Relaxed structures: ZrSeS on SnSe

In the stack, the two sheets are strained by up to about 3% to share a cell.

The stack (S11Se25Sn14Zr11), relaxed in r2SCAN+rVV10:
61
Lattice="9.8896 0 0 0.9604 13.351 0 0 0 23.1354" pbc="T T F"
Sn 3.058 0.861 6.997
Sn 8.846 2.767 7.008
Sn 4.741 4.673 7.022
Sn 0.638 6.58 7.013
Sn 6.431 8.489 7.009
Sn 2.337 10.393 7.014
Sn 8.126 12.297 7.004
Se 9.729 0.105 7.236
Se 5.626 2.009 7.216
Se 1.515 3.912 7.176
Se 7.299 5.819 7.192
Se 3.199 7.725 7.245
Se 8.994 9.629 7.249
Se 4.896 11.548 7.231
Se 2.748 1.058 9.671
Se 8.526 2.976 9.696
Se 4.411 4.856 9.713
Se 10.198 6.746 9.698
Se 6.1 8.679 9.691
Se 2.018 10.594 9.694
Se 7.822 12.481 9.678
Sn 5.959 1.799 9.897
Sn 1.844 3.717 9.861
Sn 7.628 5.634 9.886
Sn 3.538 7.541 9.94
Sn 9.34 9.44 9.938
Sn 5.229 11.35 9.915
Sn 1.128 13.255 9.92
S 2.426 0.579 13.12
S 8.799 1.794 13.115
S 5.298 3.01 13.121
S 1.792 4.221 13.113
S 8.172 5.441 13.119
S 4.666 6.648 13.11
S 1.148 7.863 13.111
S 7.542 9.076 13.118
S 4.027 10.281 13.111
S 10.395 11.501 13.109
S 6.892 12.723 13.123
Zr 0.311 0.174 14.511
Zr 6.697 1.384 14.528
Zr 3.185 2.6 14.524
Zr 9.566 3.807 14.514
Zr 6.054 5.018 14.524
Zr 2.545 6.243 14.521
Zr 8.927 7.451 14.532
Zr 5.42 8.662 14.511
Zr 1.909 9.877 14.508
Zr 8.29 11.09 14.522
Zr 4.779 12.311 14.521
Se 4.568 0.972 16.145
Se 1.059 2.185 16.139
Se 7.446 3.401 16.143
Se 3.935 4.618 16.142
Se 0.427 5.829 16.14
Se 6.8 7.041 16.141
Se 3.296 8.255 16.139
Se 9.683 9.474 16.145
Se 6.166 10.681 16.137
Se 2.653 11.891 16.135
Se 9.042 13.109 16.143
